Relaxed structures from a DFT study of randomly placed F atoms on Ir sites in IrAl (Pm-3m); 2.8 per 100 lattice sites, or 6% of the Ir sites

They can include metastable forms, forms that only their symmetry keeps from distorting, and reference structures, such as a clean host or a free molecule. Many lattices were held, and may come from another functional. Learned potentials proposed many of the starting structures, and made any amorphous part.

A periodic cell (106 Al, 6 F and 100 Ir atoms), relaxed in PBEsol with the lattice free:
212
Lattice="-0.0095 -11.9587 5.9741 2.9897 -5.9828 -11.9597 14.9599 3.0018 2.9875" pbc="T T T"
Al 4.42 -7.566 -10.437
Al 10.429 -4.495 -10.377
Ir 6.012 -8.98 -9.005
Ir 5.774 -6.061 -8.97
Ir 12.001 -5.959 -8.974
F 8.345 -5.679 -8.961
Ir 3.035 -12.019 -8.925
Ir 2.895 -5.93 -8.92
Al 4.28 -10.257 -7.648
Al 10.488 -10.444 -7.467
Al 10.379 -7.364 -7.545
Al 13.471 -7.438 -7.466
Al 4.495 -4.471 -7.472
Al 7.554 -4.547 -7.527
Al 10.402 -4.506 -7.519
Al 13.449 -4.481 -7.5
Al 4.537 -13.408 -7.389
Al 7.427 -10.392 -7.421
Al 4.47 -7.604 -7.448
Al 7.424 -7.565 -7.407
Al 16.543 -4.557 -7.378
F 5.978 -12.375 -6.681
F 17.471 -5.999 -6.299
Ir 14.904 -2.987 -6.129
Ir 3.001 -14.945 -5.973
Ir 2.953 -11.934 -5.956
Ir 9.012 -11.911 -5.962
Ir 12.015 -11.943 -5.978
Ir 9.032 -8.952 -5.978
Ir 11.997 -8.942 -5.984
Ir 14.997 -8.927 -5.98
Ir 3.14 -6.002 -5.958
Ir 6.064 -5.981 -6.02
Ir 11.889 -5.955 -5.982
Ir 3.008 -2.99 -5.993
Ir 6.003 -2.969 -5.99
Ir 8.962 -2.966 -5.983
Ir 11.948 -2.974 -5.99
Ir 5.992 -15.086 -5.902
F 6.07 -10.202 -5.897
Ir 2.93 -8.97 -5.925
Ir 8.98 -5.983 -5.917
Ir 14.786 -5.939 -5.912
Al 4.552 -10.444 -4.592
Al 4.586 -7.576 -4.57
Al 1.473 -4.556 -4.568
Al 4.455 -16.475 -4.467
Al 13.472 -13.459 -4.494
Al 4.545 -13.401 -4.523
Al 7.417 -13.379 -4.526
Al 10.466 -13.416 -4.497
Al 7.433 -10.435 -4.539
Al 10.484 -10.433 -4.486
Al 13.473 -10.439 -4.497
Al 16.469 -10.444 -4.475
Al 7.419 -7.549 -4.549
Al 10.461 -7.452 -4.469
Al 13.423 -7.467 -4.474
Al 16.455 -7.41 -4.493
Al 4.523 -4.512 -4.517
Al 7.478 -4.507 -4.497
Al 10.437 -4.467 -4.477
Al 10.466 -1.488 -4.487
Al 13.521 -1.548 -4.451
Al 7.518 -16.502 -4.394
Al 13.472 -4.401 -4.418
Al 16.386 -4.425 -4.408
Al 16.382 -1.562 -4.404
F 15.303 -3.008 -3.382
Ir 14.971 -14.959 -3.07
Ir 6.005 -14.977 -2.979
Ir 2.993 -14.9 -2.999
Ir 11.96 -14.927 -3
Ir 8.995 -14.81 -2.99
Ir 14.963 -11.966 -3.005
Ir 2.994 -11.926 -2.995
Ir 5.973 -11.937 -2.997
Ir 8.964 -11.872 -2.989
Ir 11.969 -11.939 -2.995
Ir 2.985 -8.958 -2.969
Ir 11.939 -8.957 -2.976
Ir 14.914 -9.001 -2.992
Ir 8.96 -8.937 -2.982
Ir 5.984 -6.051 -2.994
Ir 3.009 -5.999 -3.033
Ir 11.934 -5.961 -2.974
Ir 14.893 -6.035 -2.965
Ir 5.979 -3.095 -3.035
Ir 3 -2.999 -3.048
Ir 8.931 -2.965 -2.994
Ir 11.916 -2.974 -2.986
Ir 5.977 -8.989 -2.947
Ir 8.95 -5.972 -2.936
Al 1.525 -4.494 -1.55
Al 13.529 -4.402 -1.574
Al 16.398 -4.417 -1.553
Al 13.558 -1.559 -1.6
Al 4.521 -1.467 -1.597
Al 7.427 -1.429 -1.589
Al 4.497 -13.447 -1.503
Al 7.459 -13.422 -1.503
Al 10.457 -13.417 -1.489
Al 13.455 -13.447 -1.525
Al 16.458 -13.449 -1.502
Al 13.465 -10.464 -1.494
Al 1.513 -10.439 -1.498
Al 4.483 -10.449 -1.483
Al 7.463 -10.443 -1.473
Al 10.45 -10.444 -1.485
Al 16.459 -10.444 -1.503
Al 1.512 -7.467 -1.496
Al 4.486 -7.488 -1.493
Al 7.465 -7.482 -1.473
Al 10.447 -7.454 -1.479
Al 13.447 -7.463 -1.491
Al 16.434 -7.459 -1.493
Al 4.497 -4.494 -1.529
Al 7.461 -4.478 -1.494
Al 10.44 -4.455 -1.49
Al 1.519 -1.5 -1.536
Al 10.462 -1.474 -1.498
Ir 3.005 -5.981 -0.065
Ir 3.025 -3.004 -0.07
Ir 14.965 -0.01 -0.098
Ir 14.958 -11.955 -0.015
Ir 2.997 -11.947 0.002
Ir 5.976 -11.928 0.005
Ir 8.962 -11.932 0.013
Ir 11.968 -11.944 -0.002
Ir 3.005 -8.973 0.039
Ir 8.96 -8.956 0.033
Ir 11.961 -8.949 0.002
Ir 14.954 -8.95 -0.001
Ir 5.987 -5.962 0.007
Ir 8.966 -5.956 0.038
Ir 14.948 -5.958 0.003
Ir 11.965 -5.942 0
Ir 8.961 -2.95 0.006
Ir 11.974 -2.969 -0.008
Ir 14.962 -2.987 0.017
Ir 6.002 -2.929 -0.032
Ir 3.045 -0.079 0.011
Ir 0.011 -0.021 0.008
Ir 8.945 0.017 -0.006
Ir 11.979 -0.002 -0.024
Ir 5.978 -8.955 0.066
Ir 6.016 0.041 0.103
Al 1.492 -13.451 1.465
Al 4.539 -13.411 1.524
Al 7.404 -13.393 1.538
Al 10.479 -10.453 1.5
Al 1.497 -10.444 1.507
Al 13.475 -10.445 1.485
Al 16.475 -10.436 1.479
Al 1.506 -7.467 1.508
Al 4.483 -7.455 1.522
Al 7.456 -7.446 1.535
Al 10.471 -7.443 1.498
Al 13.467 -7.435 1.488
Al 7.47 -4.453 1.506
Al 1.466 -4.406 1.478
Al 4.514 -4.439 1.455
Al 10.476 -4.434 1.5
Al 13.475 -4.445 1.502
Al 4.517 -1.497 1.541
Al 10.491 -1.464 1.497
Al 13.489 -1.477 1.48
Al 10.491 1.489 1.485
Al 13.479 1.486 1.465
Al 4.548 -10.519 1.604
Al 7.389 -10.518 1.604
Al 7.436 -1.429 1.578
Ir 2.993 -5.884 2.817
Ir 15.021 0.018 2.843
Ir 14.97 -11.883 2.945
Ir 2.925 -11.946 2.964
Ir 9.022 -11.926 2.977
Ir 12.005 -11.949 2.974
Ir 2.988 -8.923 3.037
Ir 5.97 -8.919 3.041
Ir 8.979 -8.939 2.995
Ir 11.97 -8.94 2.973
Ir 14.963 -8.896 2.974
Ir 8.985 -5.951 3.007
Ir 5.956 -5.948 3.022
Ir 11.975 -5.948 2.993
Ir 14.965 -5.936 2.991
Ir 6.023 -2.995 2.994
Ir 8.994 -2.958 3.002
Ir 11.993 -2.956 3.002
Ir 14.974 -2.954 3.021
Ir 12.041 0.009 3.02
F 5.941 -12.218 3.608
Al 1.508 -10.488 4.511
Al 4.48 -10.475 4.464
Al 10.473 -10.461 4.479
Al 7.453 -10.446 4.453
Al 13.472 -10.449 4.452
Al 10.473 -7.459 4.487
Al 7.466 -7.444 4.51
Al 13.476 -7.446 4.485
Al 13.495 -4.45 4.507
Al 10.497 -4.441 4.494
Al 4.453 -7.417 4.571
Al 13.576 -1.398 4.579
Ir 11.957 -8.961 5.937
Ir 5.97 -8.963 6.013
Ir 8.964 -8.961 5.982
Ir 14.922 -8.974 5.966
Ir 11.991 -5.958 5.976
Ir 14.974 -6 5.996
Al 13.478 -7.474 7.472

A periodic cell (106 Al, 6 F and 100 Ir atoms), relaxed in PBEsol with the lattice free:
212
Lattice="-2.9955 11.9802 5.9736 2.9983 -6.0102 11.9886 14.8924 2.9701 0.0072" pbc="T T T"
Al 10.467 1.428 1.539
Al 1.487 1.479 1.501
Al 4.451 1.469 1.511
Al 7.413 1.489 1.485
Al 10.433 4.485 1.512
Al 13.417 4.479 1.501
Al 7.368 4.54 1.585
Ir 2.943 -0.054 2.973
Ir 5.892 -0.062 2.985
Ir 5.962 2.923 3.039
Ir 14.879 2.903 2.993
Ir 0.008 2.953 2.997
Ir 2.979 2.952 3.036
Ir 8.942 2.96 2.995
Ir 11.932 3.021 2.969
Ir 2.96 5.827 2.987
Ir 8.97 5.971 3.009
Ir 11.959 6.036 3.001
F 5.483 6.318 3.023
Al 10.498 1.389 4.4
Al 13.336 1.361 4.425
Al 7.386 4.539 4.418
Al 1.409 7.396 4.447
Al 4.572 7.405 4.427
Al 7.42 7.433 4.436
Al 13.487 7.572 4.407
Al 1.495 -1.535 4.493
Al 4.478 -1.534 4.483
Al 4.455 1.449 4.488
Al 1.482 1.451 4.477
Al 7.448 1.454 4.491
Al 13.407 4.443 4.475
Al 1.42 4.485 4.467
Al 4.537 4.474 4.47
Al 10.452 4.461 4.467
Al -1.534 7.529 4.506
Al 10.426 7.479 4.483
Al 7.439 10.506 4.474
Al 10.457 10.562 4.54
F 11.922 11.288 5.659
Ir 8.97 -0.026 5.938
Ir 2.987 5.955 5.939
Ir 3.019 8.921 5.934
Ir 5.995 8.96 5.946
Ir 8.86 11.993 5.935
Ir 2.984 -0.035 5.978
Ir 5.962 -0.037 6.005
Ir 14.906 -0.043 6.042
Ir 11.919 2.908 5.971
Ir 14.884 2.931 5.988
Ir -0.007 2.969 5.979
Ir 2.976 2.975 5.995
Ir 5.968 2.966 6.002
Ir 8.947 2.967 5.961
Ir 11.927 5.891 5.98
Ir 8.943 5.959 5.978
Ir 11.919 8.776 6.047
Ir 0.044 8.965 5.963
Ir 8.969 8.991 5.98
Ir -0.021 11.963 5.963
Ir 2.942 11.968 5.951
Ir 5.89 11.978 5.957
Ir -0.031 5.971 6.058
Ir 5.984 5.95 6.051
Ir 11.937 -0.07 6.158
Al -1.589 10.378 7.377
Al 1.481 10.449 7.438
Al 4.44 10.441 7.421
Al 1.493 -1.52 7.492
Al 4.529 -1.548 7.537
Al 7.471 -1.548 7.505
Al 13.398 1.446 7.521
Al 1.487 1.474 7.466
Al 4.457 1.508 7.469
Al 7.465 1.489 7.462
Al 10.415 1.455 7.492
Al 10.433 4.445 7.464
Al 13.398 4.435 7.474
Al 1.49 4.483 7.476
Al 4.472 4.483 7.487
Al 7.467 4.463 7.484
Al 10.412 7.427 7.494
Al 13.41 7.425 7.515
Al 1.501 7.458 7.459
Al 4.493 7.464 7.461
Al 7.468 7.472 7.472
Al 7.482 10.529 7.493
Al 13.361 10.49 7.468
Al 10.425 13.332 7.457
Al 10.341 -1.587 7.573
Al 10.337 10.589 7.557
Ir 2.979 -0.007 8.942
Ir 8.886 -0.011 8.946
Ir 2.99 8.946 8.923
Ir 5.978 8.989 8.919
Ir 5.808 11.955 8.907
Ir 2.983 -2.993 8.996
F 6.505 -2.383 8.972
Ir 14.881 -0.03 9.03
Ir 5.909 0.17 8.992
Ir 0.005 2.971 8.959
Ir 2.979 2.99 8.993
Ir 8.943 2.978 8.991
Ir 11.914 2.958 8.995
Ir 14.888 2.952 8.992
Ir 5.963 3.051 8.995
Ir 8.942 5.928 8.986
Ir 11.918 5.941 8.99
Ir 0.009 5.98 9.02
Ir 2.989 5.97 8.973
Ir 5.969 5.995 9.025
Ir 8.95 8.913 8.966
Ir 0.025 8.962 8.962
Ir 11.911 8.951 8.983
Ir 11.947 11.918 9.02
Ir 11.895 -0.033 9.081
F 8.58 12.01 9.349
Al 4.575 -4.422 10.441
Al 7.442 -1.555 10.448
Al 10.33 -1.607 10.416
Al 4.457 10.457 10.439
Al 7.526 10.54 10.372
Al 10.371 10.5 10.442
Al 1.502 -1.509 10.483
Al 4.525 -1.54 10.453
Al 13.413 -1.526 10.539
Al 16.409 -1.527 10.516
Al 1.502 1.479 10.47
Al 4.461 1.498 10.507
Al 7.456 1.474 10.505
Al 10.414 1.451 10.495
Al 13.392 1.451 10.523
Al 13.405 4.448 10.492
Al 1.499 4.491 10.488
Al 4.482 4.486 10.511
Al 7.449 4.469 10.511
Al 10.42 4.461 10.497
Al 1.503 7.484 10.468
Al 4.494 7.49 10.456
Al 7.453 7.483 10.474
Al 10.418 7.468 10.479
Al 13.409 7.472 10.482
Al 13.408 10.451 10.492
Ir 8.953 -0.054 11.934
Ir 2.977 -0.02 11.921
Ir 14.901 5.955 11.921
Ir 2.993 8.962 11.927
Ir 5.971 8.994 11.911
Ir 3.008 -5.975 11.981
Ir 2.997 -2.982 11.986
Ir 5.984 -3.028 12.034
Ir 8.947 -3.021 12.03
Ir 11.913 -3.013 12.014
Ir 14.916 -3.032 12.001
Ir 5.968 -0.049 12.011
Ir 11.907 -0.038 12.029
Ir 14.92 -0.017 12.016
Ir 5.967 2.946 11.999
Ir 2.981 2.983 12.002
Ir 8.951 2.959 11.995
Ir 11.911 2.963 11.998
Ir 14.899 2.956 11.988
Ir 0.021 6.01 11.996
Ir 2.998 5.997 11.978
Ir 5.969 5.985 12.012
Ir 8.933 5.979 11.986
Ir 11.919 5.973 11.966
Ir 0.013 8.97 11.979
Ir 8.929 8.974 11.974
Ir 11.911 8.966 11.979
Al 4.431 -1.526 13.513
Al 7.521 -1.539 13.53
Al 1.514 1.446 13.509
Al 4.403 1.387 13.52
Al 7.544 1.386 13.524
Al 13.418 1.474 13.511
Al 4.492 4.449 13.482
Al 7.455 4.441 13.479
Al 1.5 4.533 13.458
Al 10.442 4.504 13.484
Al 13.411 4.473 13.48
Al 4.503 7.517 13.516
Al 7.393 7.535 13.527
Al 10.424 7.486 13.48
Al 13.415 7.49 13.464
Al 10.43 10.441 13.517
Al 13.409 10.455 13.496
Al 10.386 1.403 13.558
Al 16.481 1.558 13.574
Al 1.604 7.576 13.565
Ir 11.933 5.992 14.947
Ir 14.901 6.026 14.858
F 3.381 0.497 15.007
Ir 5.959 2.787 14.964
Ir 11.91 2.984 14.984
Ir 14.872 3.029 15.014
Ir 2.933 3.107 14.971
Ir 8.982 3.09 14.956
Ir 6.007 5.797 14.977
Ir 0.036 6.016 14.974
Ir 3.027 6.022 14.978
Ir 8.932 6.036 14.964
F 5.325 8.451 14.969
Ir 8.942 8.988 14.981
Ir 11.949 8.959 14.997
Al 4.486 7.503 16.435
Al 7.394 7.509 16.426
Al 1.426 4.44 16.528
Al 4.497 4.428 16.466
Al 7.466 4.429 16.463
Al 13.487 7.406 16.533
Al 10.406 7.482 16.474

A periodic cell (106 Al, 6 F and 100 Ir atoms), relaxed in PBEsol with the lattice free:
212
Lattice="0.0064 -5.9829 11.9803 -8.9468 8.9687 5.9825 -11.9405 -8.9735 -3.0011" pbc="T T T"
Al -13.429 -7.489 -1.506
Al -10.372 -7.435 -1.546
Ir -11.928 -8.966 -0.004
Ir -14.899 -5.979 0.008
Ir -11.898 -5.985 -0.033
Ir -8.936 -2.995 0.045
Ir -5.976 -2.995 -0.004
Ir -8.911 -5.975 0.122
Al -13.397 -7.46 1.5
Al -10.446 -7.47 1.529
Al -16.385 -4.48 1.504
Al -13.399 -4.484 1.504
Al -10.436 -4.503 1.527
Al -4.477 -4.478 1.501
Al -13.412 -1.497 1.487
Al -10.424 -1.505 1.489
Al -7.452 -1.511 1.521
Al -4.476 -1.494 1.469
Al -1.467 -1.477 1.462
Al -4.462 1.484 1.501
Al -7.452 -4.477 1.555
Ir -11.913 -2.972 2.936
Ir -2.974 -2.948 2.851
Ir -11.928 -8.99 3.011
Ir -8.938 -8.983 2.955
Ir -11.922 -5.984 3.037
Ir -5.95 -5.967 3.039
Ir -14.891 -5.932 3.006
Ir -17.903 -3.01 2.963
Ir -14.907 -2.951 3.004
Ir -8.949 -2.984 3.034
Ir -5.939 -2.985 3.024
Ir -17.899 -0.046 2.99
Ir -14.916 0.008 2.991
Ir -11.929 -0.006 2.997
Ir -8.952 -0.011 3.013
Ir -5.945 -0.023 3.005
Ir -2.966 0.002 2.961
Ir -8.92 2.978 2.992
Ir -5.947 2.955 2.988
Ir -8.947 -5.982 3.09
Al -16.464 1.556 4.438
Al -10.412 -10.504 4.463
Al -13.491 -7.546 4.529
Al -7.438 -4.453 4.525
Al -16.411 -4.444 4.468
Al -19.399 -1.496 4.476
Al -16.43 -1.472 4.472
Al -7.447 -1.486 4.51
Al -1.52 -1.543 4.547
Al -13.435 1.506 4.488
Al -10.439 1.496 4.496
Al -7.435 1.474 4.502
Al -4.44 1.504 4.495
Al -13.431 4.481 4.476
Al -10.425 4.487 4.472
Al -7.43 4.476 4.479
Al -10.337 -7.575 4.554
Al -7.491 -7.515 4.576
Al -13.334 -4.373 4.551
Al -10.495 -4.445 4.573
Al -4.382 -4.407 4.585
Al -10.532 -1.557 4.571
Al -13.386 -1.518 4.551
Al -4.377 -1.547 4.557
F -3.033 -3.325 5.631
Ir -12.011 -9.185 5.93
Ir -14.873 -5.769 5.943
Ir -2.958 0.045 5.936
Ir -11.928 5.986 5.904
Ir -11.874 -12.037 5.983
F -9.52 -8.677 6.016
Ir -11.881 -6.283 5.992
Ir -5.941 -5.967 6.003
Ir -8.912 -5.845 6.024
F -12.189 -3.539 5.973
Ir -17.962 -2.99 5.964
Ir -5.984 -2.96 6.02
Ir -15.023 -2.863 5.988
Ir -8.959 -2.911 6.007
Ir -17.904 0.019 5.972
Ir -11.941 0.049 5.991
Ir -8.953 0.027 5.991
Ir -5.931 -0.006 5.991
Ir -14.931 0.054 5.986
Ir -14.916 3.01 6.001
Ir -11.93 3.024 5.992
Ir -8.943 3 5.98
Ir -5.949 2.977 5.965
Ir -8.928 5.992 5.954
F -14.771 -8.526 6.255
Al -13.52 -10.47 7.417
Al -16.298 -7.559 7.36
Al -13.482 -7.569 7.431
Al -10.328 -7.56 7.448
Al -7.508 -7.517 7.427
Al -1.523 -4.457 7.449
Al -13.348 -4.408 7.42
Al -10.499 -4.441 7.439
Al -4.4 -4.439 7.433
Al -10.541 -1.555 7.422
Al -1.604 -1.588 7.442
Al -13.387 -1.536 7.427
Al -10.328 -10.497 7.49
Al -4.488 -7.513 7.487
Al -16.401 -4.478 7.455
Al -7.443 -4.452 7.499
Al -19.389 -1.506 7.477
Al -16.424 -1.483 7.486
Al -7.462 -1.476 7.492
Al -4.324 -1.472 7.506
Al -16.395 1.508 7.521
Al -13.428 1.518 7.5
Al -10.458 1.513 7.496
Al -7.457 1.492 7.479
Al -4.392 1.461 7.513
Al -10.434 4.502 7.465
Al -7.453 4.487 7.473
Ir -17.865 -6.066 8.82
Ir -12.109 -11.986 8.921
Ir -11.906 -9.032 8.907
Ir -14.898 -6.013 8.932
Ir -11.928 -6.006 8.941
Ir -5.94 2.977 8.9
Ir -5.977 -8.981 8.985
Ir -5.979 -5.984 8.969
Ir -3.023 -6.031 8.967
Ir -8.952 -5.936 8.979
Ir -2.983 -3.057 9.023
Ir -20.814 -3.02 8.978
Ir -17.841 -3.032 8.978
Ir -14.899 -2.997 8.982
Ir -11.922 -2.985 9.041
Ir -8.95 -2.968 8.985
Ir -5.944 -2.982 8.974
Ir -14.913 -0.001 8.988
Ir -11.955 -0.005 8.98
Ir -8.999 -0.004 8.963
Ir -5.985 -0.014 8.955
Ir -11.925 3.023 9.013
Ir -8.958 3.006 8.979
Ir -8.974 5.981 8.98
Ir -14.922 -9.009 9.093
Ir -8.909 -8.914 9.059
F -9.672 -11.936 9.276
Al -10.358 -10.498 10.448
Al -7.521 -10.543 10.433
Al -1.499 -4.528 10.443
Al -4.4 -1.444 10.417
Al -7.456 1.473 10.431
Al -13.411 -10.472 10.485
Al -13.398 -7.489 10.456
Al -10.44 -7.479 10.455
Al -7.451 -7.459 10.485
Al -4.483 -7.49 10.456
Al -16.438 -7.433 10.513
Al -19.336 -4.594 10.465
Al -16.418 -4.593 10.484
Al -13.421 -4.51 10.464
Al -10.441 -4.503 10.467
Al -7.449 -4.475 10.457
Al -4.48 -4.507 10.47
Al -13.437 -1.528 10.495
Al -10.431 -1.507 10.487
Al -7.442 -1.494 10.463
Al -16.438 -1.433 10.515
Al -13.417 1.474 10.491
Al -10.438 1.474 10.473
Al -7.431 4.47 10.467
Al -10.513 4.57 10.578
F -17.917 -5.387 11.622
Ir -11.902 -8.991 11.925
Ir -17.875 -2.905 11.949
Ir -5.932 -0.015 11.946
Ir -14.899 -8.969 12.028
Ir -14.851 -5.998 11.973
Ir -11.878 -6 11.974
Ir -8.92 -5.984 11.986
Ir -5.959 -5.988 11.978
Ir -2.98 -5.99 11.956
Ir -14.965 -3.014 11.981
Ir -11.93 -3.038 12.015
Ir -8.936 -3.005 11.98
Ir -5.966 -3 11.964
Ir -3.037 -3.009 12.006
Ir -11.901 -0.089 11.969
Ir -14.894 -0.018 11.987
Ir -8.911 -0.011 11.973
Ir -11.914 2.844 12.004
Ir -8.939 2.969 11.958
Al -16.461 -7.394 13.385
Al -19.302 -4.567 13.403
Al -13.425 -4.497 13.476
Al -10.424 -4.505 13.485
Al -7.434 -4.505 13.485
Al -16.518 -1.495 13.505
Al -13.43 -1.531 13.467
Al -10.415 -1.52 13.472
Al -7.421 -1.502 13.458
Al -4.466 -1.51 13.492
Al -10.422 1.453 13.466
Al -7.364 1.538 13.497
Al -16.493 -4.432 13.558
Ir -20.86 -5.975 14.947
Ir -11.928 -0.038 14.937
Ir -8.991 2.941 14.944
Ir -14.895 -2.989 14.975
Ir -11.894 -3.008 14.985
Ir -8.923 -0.019 14.956
Ir -5.943 -0.036 14.956
Al -10.432 1.489 16.44
Al -7.371 1.56 16.368

A periodic cell (106 Al and 106 Ir atoms), relaxed in PBEsol with the lattice free:
212
Lattice="0.0007 -11.9616 5.9801 2.9911 -5.9824 -11.963 14.9567 2.9904 2.9915" pbc="T T T"
Al 4.487 -7.477 -10.467
Ir 2.991 -8.973 -8.974
Ir 5.983 -8.973 -8.973
Ir 2.991 -5.982 -8.973
Ir 5.983 -5.982 -8.973
Ir 8.974 -5.982 -8.973
Ir 11.965 -5.983 -8.973
Al 4.487 -13.458 -7.477
Al 4.487 -10.468 -7.477
Al 7.478 -10.468 -7.476
Al 4.487 -7.477 -7.477
Al 7.478 -7.477 -7.476
Al 10.47 -7.477 -7.476
Al 13.461 -7.477 -7.476
Al 4.487 -4.487 -7.476
Al 7.478 -4.487 -7.476
Al 10.469 -4.487 -7.476
Al 13.461 -4.487 -7.476
Al 16.452 -4.487 -7.476
Ir 2.992 -14.954 -5.983
Ir 5.983 -14.954 -5.983
Ir 2.991 -11.963 -5.983
Ir 5.983 -11.963 -5.983
Ir 8.974 -11.963 -5.983
Ir 11.966 -11.963 -5.983
Ir 2.992 -8.973 -5.983
Ir 5.983 -8.973 -5.983
Ir 8.974 -8.973 -5.983
Ir 11.965 -8.973 -5.983
Ir 14.957 -8.973 -5.983
Ir 2.992 -5.982 -5.983
Ir 5.983 -5.982 -5.982
Ir 8.974 -5.982 -5.982
Ir 11.965 -5.982 -5.982
Ir 14.957 -5.982 -5.982
Ir 2.991 -2.991 -5.982
Ir 5.983 -2.991 -5.982
Ir 8.974 -2.992 -5.982
Ir 11.965 -2.992 -5.982
Ir 14.957 -2.992 -5.982
Al 4.487 -16.448 -4.487
Al 7.479 -16.448 -4.486
Al 4.487 -13.458 -4.486
Al 7.479 -13.458 -4.486
Al 10.47 -13.458 -4.486
Al 13.461 -13.458 -4.486
Al 4.487 -10.467 -4.486
Al 7.478 -10.467 -4.486
Al 10.47 -10.467 -4.486
Al 13.461 -10.468 -4.486
Al 16.452 -10.468 -4.486
Al 4.487 -7.477 -4.486
Al 7.478 -7.477 -4.486
Al 10.47 -7.477 -4.485
Al 13.461 -7.477 -4.486
Al 16.452 -7.477 -4.485
Al 1.496 -4.486 -4.486
Al 4.487 -4.486 -4.485
Al 7.478 -4.486 -4.485
Al 10.47 -4.487 -4.485
Al 13.461 -4.487 -4.485
Al 16.452 -4.487 -4.485
Al 10.47 -1.496 -4.485
Al 13.461 -1.496 -4.485
Al 16.452 -1.496 -4.485
Ir 2.992 -14.953 -2.993
Ir 5.983 -14.953 -2.993
Ir 8.974 -14.953 -2.992
Ir 11.966 -14.954 -2.993
Ir 14.957 -14.954 -2.993
Ir 2.992 -11.963 -2.992
Ir 5.983 -11.963 -2.992
Ir 8.974 -11.963 -2.992
Ir 11.966 -11.963 -2.992
Ir 14.957 -11.963 -2.992
Ir 2.992 -8.972 -2.992
Ir 5.983 -8.972 -2.992
Ir 8.974 -8.972 -2.992
Ir 11.966 -8.972 -2.992
Ir 14.957 -8.973 -2.992
Ir 2.992 -5.982 -2.992
Ir 5.983 -5.982 -2.992
Ir 8.974 -5.982 -2.992
Ir 11.966 -5.982 -2.992
Ir 14.957 -5.982 -2.992
Ir 2.991 -2.991 -2.992
Ir 5.983 -2.991 -2.991
Ir 8.974 -2.991 -2.991
Ir 11.966 -2.992 -2.991
Ir 14.957 -2.992 -2.991
Al 4.487 -13.458 -1.496
Al 7.479 -13.458 -1.495
Al 10.47 -13.458 -1.495
Al 13.461 -13.458 -1.495
Al 16.453 -13.458 -1.495
Al 1.496 -10.467 -1.496
Al 4.487 -10.467 -1.495
Al 7.479 -10.467 -1.495
Al 10.47 -10.467 -1.495
Al 13.461 -10.467 -1.495
Al 16.453 -10.467 -1.495
Al 1.496 -7.476 -1.495
Al 4.487 -7.476 -1.495
Al 7.478 -7.477 -1.495
Al 10.47 -7.477 -1.495
Al 13.461 -7.477 -1.495
Al 16.453 -7.477 -1.495
Al 1.496 -4.486 -1.495
Al 4.487 -4.486 -1.495
Al 7.478 -4.486 -1.495
Al 10.47 -4.486 -1.495
Al 13.461 -4.486 -1.495
Al 16.453 -4.486 -1.495
Al 1.496 -1.495 -1.495
Al 4.487 -1.495 -1.494
Al 7.478 -1.495 -1.494
Al 10.47 -1.496 -1.494
Al 13.461 -1.496 -1.495
Ir 2.992 -11.962 -0.002
Ir 5.983 -11.962 -0.002
Ir 8.975 -11.963 -0.001
Ir 11.966 -11.963 -0.002
Ir 14.957 -11.963 -0.002
Ir 2.992 -8.972 -0.002
Ir 5.983 -8.972 -0.001
Ir 8.974 -8.972 -0.001
Ir 11.966 -8.972 -0.001
Ir 14.957 -8.972 -0.001
Ir 2.992 -5.981 -0.001
Ir 5.983 -5.981 -0.001
Ir 8.974 -5.982 -0.001
Ir 11.966 -5.982 -0.001
Ir 14.957 -5.982 -0.001
Ir 2.992 -2.991 -0.001
Ir 5.983 -2.991 -0.001
Ir 8.974 -2.991 -0.001
Ir 11.966 -2.991 -0.001
Ir 14.957 -2.991 -0.001
Ir 0 0 -0.001
Ir 2.991 0 -0.001
Ir 5.983 0 0
Ir 8.974 0 0
Ir 11.965 -0.001 -0.001
Ir 14.957 -0.001 0
Al 1.496 -13.457 1.495
Al 4.488 -13.457 1.495
Al 7.479 -13.457 1.495
Al 1.496 -10.467 1.495
Al 4.487 -10.467 1.495
Al 7.479 -10.467 1.496
Al 10.47 -10.467 1.496
Al 13.461 -10.467 1.495
Al 16.453 -10.467 1.496
Al 1.496 -7.476 1.495
Al 4.487 -7.476 1.496
Al 7.479 -7.476 1.496
Al 10.47 -7.476 1.496
Al 13.461 -7.476 1.496
Al 1.496 -4.486 1.496
Al 4.487 -4.486 1.496
Al 7.479 -4.486 1.496
Al 10.47 -4.486 1.496
Al 13.461 -4.486 1.496
Al 4.487 -1.495 1.496
Al 7.478 -1.495 1.496
Al 10.47 -1.495 1.496
Al 13.461 -1.495 1.496
Al 7.478 1.495 1.497
Al 10.47 1.495 1.497
Al 13.461 1.495 1.497
Ir 2.992 -11.962 2.989
Ir 5.983 -11.962 2.989
Ir 8.975 -11.962 2.989
Ir 11.966 -11.963 2.989
Ir 14.957 -11.963 2.989
Ir 2.992 -8.972 2.989
Ir 5.983 -8.972 2.989
Ir 8.975 -8.972 2.989
Ir 11.966 -8.972 2.989
Ir 14.957 -8.972 2.989
Ir 0 -5.981 2.989
Ir 2.992 -5.981 2.99
Ir 5.983 -5.981 2.99
Ir 8.974 -5.981 2.99
Ir 11.966 -5.981 2.99
Ir 14.957 -5.982 2.99
Ir 5.983 -2.991 2.99
Ir 8.974 -2.991 2.99
Ir 11.966 -2.991 2.99
Ir 14.957 -2.991 2.99
Ir 11.966 0 2.99
Ir 14.957 -0.001 2.99
Al 1.496 -10.466 4.486
Al 4.487 -10.466 4.486
Al 7.479 -10.466 4.486
Al 10.47 -10.467 4.486
Al 13.462 -10.467 4.486
Al 4.487 -7.476 4.486
Al 7.479 -7.476 4.486
Al 10.47 -7.476 4.486
Al 13.461 -7.476 4.486
Al 7.479 -4.485 4.487
Al 10.47 -4.485 4.487
Al 13.461 -4.486 4.487
Al 13.461 -1.495 4.487
Ir 5.983 -8.971 5.98
Ir 8.975 -8.972 5.98
Ir 11.966 -8.972 5.98
Ir 14.957 -8.972 5.98
Ir 11.966 -5.981 5.98
Ir 14.957 -5.981 5.98
Al 13.461 -7.476 7.477
